Relaxed surfaces of FeGa2F9 (P-3c1)

Miller indices refer to the conventional cell with roughly a = 5.1 Å, c = 13.1 Å. A slab's termination, or an adsorbate's site, needn't be the most stable one. Unless it was free, the lattice is the bulk crystal's, which may come from another functional.

A (01-12) slab (72 F, 8 Fe and 16 Ga atoms), relaxed in r2SCAN+rVV10:
96
Lattice="4.889 0 0 0 15.7212 0 0 0 28.4676" pbc="T T F"
F 1.843 12.516 7.022
F 1.781 2.018 7.103
F 1.824 7.404 7.078
F 3.49 5.61 8.327
F 3.562 10.786 8.311
F 3.52 0.341 8.35
F 4.028 2.982 8.396
F 4.077 8.244 8.428
F 4.088 13.53 8.352
Ga 2.458 1.919 8.708
Ga 2.47 7.21 8.685
Fe 2.489 12.417 8.656
Fe 4.866 4.535 9.047
Ga 4.878 9.761 9.093
Ga 4.868 15.035 9.076
F 1.554 14.082 9.24
F 1.576 3.549 9.298
F 0.999 6.105 9.283
F 1.566 8.822 9.332
F 0.977 11.304 9.281
F 0.967 0.848 9.351
F 3.049 7.021 10.538
F 3.053 1.774 10.564
F 3.061 12.242 10.619
F 4.185 4.388 10.779
F 4.183 9.647 10.785
F 4.17 14.853 10.754
F 1.538 0.013 11.964
F 0.902 2.639 11.969
F 1.5 5.21 11.976
F 0.881 7.904 11.98
F 1.519 10.475 11.99
F 0.919 13.094 11.983
Ga 2.45 1.62 12.339
Fe 2.454 6.851 12.355
Ga 2.461 12.072 12.37
Ga 0.006 4.204 12.545
Ga 0.005 9.485 12.541
Fe 0.01 14.697 12.555
F 3.958 0.628 12.904
F 3.345 3.19 12.905
F 3.99 5.814 12.92
F 3.364 8.454 12.934
F 3.974 11.082 12.941
F 3.33 13.653 12.944
F 1.794 1.433 14.132
F 1.793 6.66 14.194
F 1.807 11.917 14.179
F 0.638 4.048 14.29
F 0.652 9.305 14.274
F 0.65 14.531 14.337
F 4.004 2.311 15.524
F 3.36 4.883 15.528
F 3.97 7.51 15.534
F 3.344 10.15 15.548
F 3.989 12.774 15.563
F 3.376 15.336 15.565
Fe 2.435 1.267 15.914
Ga 2.44 6.479 15.927
Ga 2.439 11.76 15.923
Ga 4.873 3.892 16.099
Fe 4.88 9.113 16.113
Ga 4.884 14.344 16.13
F 0.907 0.23 16.504
F 1.525 2.87 16.485
F 0.926 5.489 16.479
F 1.564 8.06 16.488
F 0.945 10.754 16.492
F 1.543 13.325 16.5
F 3.163 1.111 17.715
F 3.151 6.317 17.684
F 3.149 11.577 17.69
F 4.273 3.722 17.85
F 4.285 8.944 17.93
F 4.28 14.19 17.905
F 0.879 7.142 19.137
F 1.478 15.116 19.117
F 0.89 1.882 19.228
F 1.467 4.66 19.187
F 1.446 9.859 19.186
F 0.869 12.415 19.171
Ga 2.465 0.93 19.392
Ga 2.455 6.204 19.376
Fe 2.468 11.429 19.421
Fe 4.844 3.548 19.812
Ga 4.864 8.754 19.783
Ga 4.875 14.046 19.76
F 3.256 7.721 20.04
F 3.245 2.434 20.116
F 3.844 10.354 20.142
F 3.306 12.982 20.073
F 3.813 15.624 20.119
F 3.771 5.178 20.157
F 0.602 3.449 21.446
F 0.62 8.56 21.391
F 0.663 13.948 21.365

A (10-14) slab (108 F, 12 Fe and 24 Ga atoms), relaxed in r2SCAN+rVV10:
144
Lattice="4.889 0 0 0 21.5007 0 0 0 29.1558" pbc="T T F"
F 3.943 3.203 6.707
F 0.91 6.737 6.674
F 0.949 13.95 6.711
F 3.983 17.49 6.67
F 3.745 10.294 6.798
F 1.143 21.043 6.798
Ga 0.062 7.102 8.135
Fe 4.792 10.693 8.148
Ga 4.826 17.852 8.135
Fe 0.095 21.443 8.148
F 0.646 1.79 8.208
Ga 4.814 3.544 8.164
F 4.237 5.341 8.25
F 0.647 8.905 8.182
F 4.24 12.54 8.208
Ga 0.074 14.293 8.165
F 0.649 16.091 8.249
F 4.24 19.656 8.182
F 3.354 7.668 8.932
F 1.534 18.418 8.932
F 3.311 0.513 9.012
F 1.535 4.086 8.975
F 1.576 11.264 9.012
F 3.353 14.836 8.976
F 3.953 17.537 9.75
F 3.918 3.188 9.764
F 0.934 6.786 9.751
F 3.928 10.355 9.81
F 0.968 13.938 9.766
F 0.959 21.105 9.811
Ga 2.491 0.248 10.688
F 1.794 2.007 10.707
Ga 2.391 3.801 10.666
F 3.068 5.562 10.697
Fe 2.493 7.408 10.682
F 1.795 9.201 10.712
Ga 2.397 10.998 10.688
F 3.093 12.758 10.708
Ga 2.496 14.551 10.667
F 1.819 16.312 10.697
Fe 2.394 18.158 10.682
F 3.092 19.952 10.712
F 4.028 0.796 11.621
F 0.86 4.37 11.582
F 4.058 7.967 11.635
F 0.86 11.546 11.621
F 4.028 15.12 11.582
F 0.83 18.717 11.635
F 3.28 3.511 12.318
F 3.304 10.684 12.335
F 1.608 14.261 12.319
F 1.584 21.435 12.335
F 1.571 7.106 12.362
F 3.316 17.856 12.362
Ga 0.035 0.478 13.259
F 0.639 2.264 13.272
Fe 4.853 4.071 13.279
F 4.259 5.908 13.278
Ga 0.035 7.671 13.295
F 0.63 9.46 13.28
Ga 4.853 11.228 13.259
F 4.248 13.015 13.272
Fe 0.034 14.822 13.279
F 0.628 16.658 13.279
Ga 4.853 18.421 13.295
F 4.257 20.211 13.279
F 3.388 1.048 14.205
F 3.371 8.217 14.227
F 1.499 11.798 14.205
F 1.517 18.967 14.228
F 1.535 4.643 14.252
F 3.352 15.394 14.252
F 0.908 0.181 14.904
F 0.926 7.359 14.928
F 3.98 10.932 14.904
F 3.961 18.109 14.928
F 3.943 3.777 14.951
F 0.944 14.528 14.951
Fe 2.479 0.753 15.877
F 1.804 2.561 15.883
Ga 2.408 4.347 15.897
F 3.075 6.115 15.876
Ga 2.479 7.904 15.861
F 1.815 9.667 15.877
Fe 2.409 11.504 15.877
F 3.084 13.311 15.884
Ga 2.479 15.097 15.897
F 1.813 16.865 15.876
Ga 2.408 18.655 15.861
F 3.073 20.418 15.877
F 4.053 1.314 16.837
F 0.859 4.891 16.821
F 4.016 8.469 16.794
F 0.835 12.064 16.838
F 4.028 15.641 16.821
F 0.872 19.22 16.794
F 3.304 4.029 17.534
F 1.613 7.608 17.52
F 1.583 14.779 17.535
F 3.274 18.359 17.52
F 1.583 0.455 17.574
F 3.304 11.206 17.574
F 0.649 2.818 18.448
F 4.24 6.374 18.443
F 4.239 13.568 18.449
F 0.648 17.124 18.444
Ga 0.052 1.024 18.489
Ga 4.841 4.577 18.467
Fe 0.049 8.167 18.474
F 0.624 10.014 18.458
Ga 4.836 11.775 18.49
Ga 0.046 15.327 18.467
Fe 4.839 18.918 18.474
F 4.264 20.764 18.458
F 1.483 5.22 19.345
F 3.404 15.971 19.345
F 3.413 1.637 19.39
F 3.379 8.789 19.405
F 1.474 12.387 19.392
F 1.509 19.539 19.406
F 4.02 4.312 20.144
F 0.867 15.062 20.144
F 0.908 0.739 20.18
F 0.909 7.907 20.224
F 3.979 11.489 20.181
F 3.978 18.658 20.224
F 1.796 3.035 20.948
F 1.792 10.234 20.906
F 3.09 13.786 20.948
F 3.094 20.985 20.907
Ga 2.519 1.282 20.991
Fe 2.348 4.882 21.008
F 3.091 6.67 20.974
Ga 2.507 8.474 21.021
Ga 2.369 12.031 20.992
Fe 2.539 15.633 21.008
F 1.795 17.42 20.973
Ga 2.381 19.224 21.021
F 3.394 1.625 22.444
F 1.3 5.282 22.358
F 1.499 12.372 22.449
F 3.587 16.033 22.358
F 3.354 8.838 22.482
F 1.538 19.586 22.486

A (0001) slab (36 F, 4 Fe and 8 Ga atoms), relaxed in r2SCAN+rVV10:
48
Lattice="4.889 0 0 0 8.4681 0 0 0 27.3857" pbc="T T F"
F 1.352 5.479 7.709
F 4.166 7.122 8.097
F 3.754 4.452 8.191
F 4.316 1.43 8.302
F 1.466 2.925 8.348
F 1.835 7.882 8.458
Ga 2.735 6.07 8.551
Ga 4.762 3.164 9.025
Fe 0.197 8.417 9.218
F 0.538 4.374 10.347
F 3.161 5.859 10.345
F 3.507 0.087 10.427
F 1.078 1.293 10.363
F 3.483 2.72 10.367
F 0.692 6.971 10.449
Ga 2.637 1.404 11.447
Ga 4.738 5.682 11.5
F 1.809 2.768 12.463
F 3.865 4.407 12.527
F 1.713 0.164 12.592
F 4.103 1.338 12.633
F 1.402 5.482 12.576
F 4.217 7.081 12.642
Fe 0.145 0.022 13.706
Fe 2.308 4.196 13.677
F 3.125 5.605 14.741
F 3.239 2.88 14.75
F 0.74 4.054 14.792
F 1.051 7.203 14.807
F 0.644 1.45 14.92
F 3.477 8.279 14.856
Ga 4.706 2.814 15.936
Ga 2.604 7.004 15.883
F 1.761 5.714 16.934
F 3.86 1.498 17.017
F 1.375 2.924 17.021
F 3.836 4.131 16.956
F 4.182 6.827 17.038
F 1.915 8.312 17.036
Fe 2.256 4.269 18.166
Ga 2.58 1.053 18.359
Ga 4.608 6.616 18.832
F 0.619 4.804 18.926
F 0.988 1.293 19.036
F 3.027 2.788 19.081
F 3.589 8.234 19.192
F 3.177 5.564 19.286
F 1.102 7.206 19.673

A (01-12) slab (72 F, 8 Fe and 16 Ga atoms), relaxed in r2SCAN+rVV10:
96
Lattice="4.889 0 0 0 15.7212 0 0 0 28.4093" pbc="T T F"
F 0.758 9.902 7.048
F 0.56 15.518 7.12
F 1.249 3.088 7.698
F 3.858 8.232 8.2
F 3.791 13.604 8.239
F 3.688 5.634 8.329
F 3.138 0.522 8.424
F 3.761 3.032 8.415
F 3.409 10.918 8.351
F 1.217 5.976 8.59
Ga 0.063 9.782 8.645
Ga 4.767 15.229 8.698
Fe 0.193 4.312 8.858
Ga 2.648 7.084 8.929
Ga 2.266 2.07 9
Fe 2.479 12.467 8.959
F 1.465 8.494 9.22
F 1.359 13.971 9.166
F 0.965 11.359 9.275
F 0.755 1.08 9.462
F 1.654 3.675 9.923
F 4.329 9.581 10.471
F 4.235 14.887 10.516
F 3.066 1.767 10.714
F 4.297 4.444 10.651
F 3.12 6.913 10.678
F 3.157 12.289 10.695
F 0.902 7.859 11.915
F 1.555 10.484 11.893
F 0.929 13.069 11.91
F 1.552 0.014 11.961
F 1.495 5.243 12.034
F 0.841 2.575 12.084
Ga 0.005 9.479 12.273
Fe 4.865 14.713 12.334
Ga 4.862 4.198 12.434
Ga 2.437 12.072 12.44
Ga 2.428 1.615 12.468
Fe 2.427 6.839 12.529
F 3.372 8.49 12.813
F 3.99 11.044 12.802
F 3.956 0.596 12.891
F 3.311 3.241 12.904
F 3.988 5.804 12.944
F 3.331 13.661 12.88
F 0.628 9.269 14.078
F 1.825 1.444 14.236
F 0.623 4.089 14.222
F 1.813 11.877 14.183
F 0.61 14.521 14.168
F 1.807 6.697 14.327
F 3.993 2.305 15.524
F 3.336 10.161 15.46
F 4.014 12.725 15.501
F 3.369 15.37 15.513
F 3.334 4.922 15.602
F 3.952 7.476 15.591
Fe 0.008 9.127 15.876
Ga 0.007 14.351 15.937
Ga 4.888 3.894 15.965
Ga 2.462 11.768 15.971
Fe 2.459 1.252 16.071
Ga 2.43 6.487 16.131
F 1.594 13.39 16.321
F 0.883 0.23 16.444
F 0.94 10.722 16.371
F 1.506 2.897 16.494
F 0.881 5.482 16.511
F 1.533 8.107 16.489
F 4.167 3.677 17.709
F 4.205 9.052 17.727
F 4.259 14.199 17.691
F 3.028 11.521 17.754
F 3.09 1.078 17.888
F 2.996 6.385 17.932
F 0.782 12.29 18.482
F 1.681 14.886 18.943
F 1.472 4.606 19.128
F 1.078 1.994 19.238
F 0.971 7.471 19.185
Fe 4.847 3.498 19.444
Ga 0.17 13.895 19.404
Ga 4.677 8.881 19.475
Fe 2.243 11.654 19.547
Ga 2.559 0.737 19.706
Ga 2.373 6.183 19.759
F 1.218 9.99 19.815
F 3.564 12.933 19.99
F 4.187 15.443 19.981
F 3.917 5.048 20.052
F 3.636 10.331 20.075
F 3.535 2.361 20.165
F 3.468 7.733 20.205
F 1.187 12.877 20.706
F 1.877 0.449 21.284
F 1.678 6.061 21.355

A (01-12) slab (108 F, 12 Fe and 24 Ga atoms), relaxed in r2SCAN+rVV10 with the first 54 atoms held:
144
Lattice="4.889 0 0 0 15.7212 0 0 0 35.6023" pbc="T T F"
F 1.804 1.44 14.205
F 0.634 4.052 14.234
F 0.64 9.301 14.205
F 1.81 11.912 14.234
F 1.804 6.664 14.263
F 0.64 14.524 14.263
F 4.004 2.298 15.547
F 3.329 10.159 15.547
F 3.35 4.896 15.555
F 3.969 7.489 15.554
F 3.984 12.757 15.555
F 3.364 15.35 15.554
Fe 2.445 1.262 16.017
Ga 0 3.899 16.007
Ga 2.445 6.485 16.028
Fe 0 9.122 16.017
Ga 2.445 11.76 16.007
Ga 0 14.346 16.028
F 0.885 0.226 16.488
F 1.525 2.895 16.481
F 0.905 5.488 16.48
F 1.56 8.086 16.488
F 0.92 10.756 16.481
F 1.539 13.349 16.48
F 3.085 1.084 17.83
F 4.249 3.721 17.772
F 3.079 6.333 17.801
F 4.249 8.944 17.83
F 3.085 11.581 17.772
F 4.255 14.193 17.801
F 0.92 1.909 19.122
F 1.56 4.579 19.114
F 0.905 7.177 19.122
F 1.525 9.77 19.122
F 0.885 12.439 19.114
F 1.539 15.037 19.122
Ga 2.445 0.905 19.596
Fe 0 3.543 19.585
Ga 2.445 6.18 19.574
Ga 0 8.766 19.596
Fe 2.445 11.403 19.585
Ga 0 14.04 19.574
F 3.969 5.176 20.048
F 3.35 7.769 20.048
F 3.364 13.036 20.048
F 3.984 15.629 20.048
F 3.329 2.506 20.056
F 4.004 10.367 20.056
F 1.804 6.001 21.339
F 0.64 13.862 21.339
F 1.81 0.753 21.368
F 0.64 3.364 21.398
F 0.634 8.613 21.368
F 1.804 11.225 21.398
F 1.81 12.524 7.039
F 1.742 2.036 7.136
F 1.786 7.412 7.11
F 3.481 0.348 8.348
F 3.451 5.612 8.335
F 3.526 10.788 8.303
F 4.056 13.532 8.341
F 3.996 2.979 8.406
F 4.047 8.239 8.429
Ga 2.425 1.924 8.74
Ga 2.438 7.213 8.717
Fe 2.46 12.419 8.673
Fe 4.837 4.538 9.034
Ga 4.849 9.762 9.07
Ga 4.837 15.039 9.052
F 1.519 14.088 9.244
F 1.543 3.558 9.322
F 0.958 6.108 9.296
F 1.534 8.831 9.349
F 0.939 11.307 9.276
F 0.926 0.849 9.36
F 3.005 1.776 10.593
F 3.005 7.024 10.566
F 3.01 12.248 10.637
F 4.117 14.85 10.723
F 4.135 4.384 10.76
F 4.13 9.648 10.756
F 1.499 0.022 11.972
F 0.862 2.631 11.982
F 1.462 5.219 11.975
F 0.837 7.894 11.977
F 1.48 10.482 11.979
F 0.873 13.082 11.984
Ga 2.406 1.621 12.391
Fe 2.406 6.853 12.402
Ga 2.414 12.072 12.406
Ga 4.849 4.207 12.504
Ga 4.846 9.488 12.49
Fe 4.846 14.697 12.503
F 3.928 0.628 12.898
F 3.31 3.199 12.917
F 3.956 5.812 12.917
F 3.325 8.465 12.935
F 3.941 11.081 12.928
F 3.286 13.663 12.944
F 4.023 1.605 22.685
F 3.406 4.177 22.704
F 4.048 6.862 22.659
F 3.392 9.444 22.674
F 4.009 12.061 22.667
F 3.377 14.713 22.685
Ga 2.484 0.597 23.098
Fe 2.487 5.829 23.1
Ga 2.487 11.037 23.112
Ga 0.038 3.184 23.212
Ga 0.031 8.453 23.196
Fe 0.039 13.673 23.2
F 1.582 2.174 23.62
F 0.946 4.782 23.63
F 1.571 7.443 23.618
F 0.964 10.044 23.623
F 1.607 12.632 23.625
F 0.982 15.307 23.628
F 3.198 0.42 24.842
F 3.203 10.878 24.846
F 3.216 5.675 24.88
F 4.329 3.029 25.009
F 4.323 8.278 24.965
F 4.329 13.502 25.037
F 1.518 3.955 26.242
F 0.901 1.246 26.28
F 1.506 9.219 26.326
F 0.911 11.694 26.253
F 1.487 14.417 26.307
F 0.925 6.437 26.358
Ga 2.484 10.763 26.532
Fe 2.497 0.266 26.569
Ga 2.496 5.486 26.551
Ga 0.02 2.88 26.862
Fe 4.874 8.106 26.929
Ga 0.007 13.312 26.886
F 3.337 1.825 27.196
F 3.286 12.287 27.173
F 3.852 4.457 27.255
F 3.277 6.994 27.261
F 3.807 9.737 27.299
F 3.883 14.913 27.268
F 0.702 2.769 28.466
F 0.658 13.113 28.493
F 0.634 8.001 28.564

A (01-12) slab (108 F, 12 Fe and 24 Ga atoms), relaxed in r2SCAN+rVV10 with the first 54 atoms held:
144
Lattice="4.889 0 0 0 15.7212 0 0 0 35.544" pbc="T T F"
F 1.804 1.44 14.175
F 0.634 4.052 14.205
F 1.804 6.664 14.234
F 0.64 9.301 14.175
F 1.81 11.912 14.205
F 0.64 14.524 14.234
F 4.004 2.298 15.517
F 3.35 4.896 15.525
F 3.969 7.489 15.525
F 3.329 10.159 15.517
F 3.984 12.757 15.525
F 3.364 15.35 15.525
Fe 2.445 1.262 15.988
Ga 0 3.899 15.977
Ga 2.445 6.485 15.999
Fe 0 9.122 15.988
Ga 2.445 11.76 15.977
Ga 0 14.346 15.999
F 0.885 0.226 16.459
F 1.525 2.895 16.451
F 0.905 5.488 16.451
F 1.56 8.086 16.459
F 0.92 10.756 16.451
F 1.539 13.349 16.451
F 4.249 3.721 17.743
F 3.085 11.581 17.743
F 3.085 1.084 17.801
F 3.079 6.333 17.772
F 4.249 8.944 17.801
F 4.255 14.193 17.772
F 0.92 1.909 19.092
F 1.56 4.579 19.085
F 0.905 7.177 19.093
F 1.525 9.77 19.092
F 0.885 12.439 19.085
F 1.539 15.037 19.093
Ga 2.445 6.18 19.545
Ga 0 14.04 19.545
Ga 2.445 0.905 19.567
Fe 0 3.543 19.556
Ga 0 8.766 19.567
Fe 2.445 11.403 19.556
F 3.329 2.506 20.026
F 3.969 5.176 20.019
F 3.35 7.769 20.019
F 4.004 10.367 20.026
F 3.364 13.036 20.019
F 3.984 15.629 20.019
F 1.81 0.753 21.339
F 1.804 6.001 21.31
F 0.634 8.613 21.339
F 0.64 13.862 21.31
F 0.64 3.364 21.368
F 1.804 11.225 21.368
F 0.794 9.927 7.109
F 0.594 15.495 7.149
F 1.27 3.061 7.67
F 3.879 8.246 8.206
F 3.724 5.632 8.297
F 3.824 13.591 8.275
F 3.167 0.504 8.42
F 3.784 3.023 8.382
F 3.434 10.91 8.399
F 1.253 5.957 8.54
Ga 0.09 9.782 8.702
Ga 4.796 15.217 8.728
Fe 0.218 4.298 8.833
Ga 2.671 7.074 8.891
Ga 2.291 2.057 8.969
Fe 2.505 12.462 8.995
F 1.478 8.461 9.235
F 1.392 13.968 9.201
F 0.994 11.36 9.335
F 0.782 1.079 9.467
F 1.691 3.671 9.886
F 4.376 9.586 10.528
F 4.33 4.431 10.625
F 3.168 6.906 10.637
F 4.271 14.889 10.552
F 3.104 1.757 10.682
F 3.194 12.29 10.73
F 0.944 7.88 11.939
F 0.959 13.074 11.945
F 1.588 -0.001 11.96
F 0.869 2.568 12.036
F 1.526 5.236 11.988
F 1.587 10.488 11.951
Ga 2.459 1.615 12.423
Ga 0.01 4.189 12.419
Ga 0.045 9.484 12.356
Fe 0.013 14.716 12.381
Fe 2.475 6.831 12.462
Ga 2.47 12.08 12.467
F 3.409 8.477 12.823
F 3.982 0.604 12.901
F 3.334 3.235 12.871
F 4.026 5.797 12.911
F 4.013 11.051 12.859
F 3.363 13.669 12.913
F 3.352 4.2 22.643
F 3.97 6.857 22.631
F 3.307 14.728 22.633
F 3.999 1.569 22.673
F 3.32 9.475 22.685
F 3.924 12.049 22.721
Ga 2.434 0.616 23.125
Ga 4.875 3.19 23.122
Ga 4.863 8.446 23.076
Fe 4.858 13.694 23.082
Fe 2.431 5.81 23.164
Ga 2.399 11.042 23.188
F 1.576 2.236 23.508
F 0.856 4.806 23.584
F 1.485 7.452 23.599
F 0.857 10.038 23.593
F 1.5 12.646 23.605
F 0.918 15.29 23.556
F 4.14 8.236 24.813
F 3.003 0.373 24.919
F 4.229 3.048 24.863
F 4.166 13.62 24.908
F 3.063 5.637 24.992
F 2.957 10.941 25.015
F 0.754 1.134 25.658
F 1.662 3.726 26.077
F 1.451 9.166 26.207
F 1.053 6.557 26.342
F 0.967 12.064 26.309
Fe 4.829 8.064 26.548
Ga 0.154 2.748 26.576
Fe 2.226 0.507 26.711
Ga 4.662 13.452 26.653
Ga 2.538 5.309 26.816
Ga 2.355 10.744 26.842
F 1.191 14.569 27.005
F 4.167 4.301 27.125
F 3.901 9.616 27.144
F 3.55 1.781 27.162
F 3.609 14.894 27.247
F 3.51 6.935 27.268
F 3.455 12.279 27.339
F 1.175 1.743 27.874
F 1.851 5.032 28.395
F 1.651 10.597 28.434
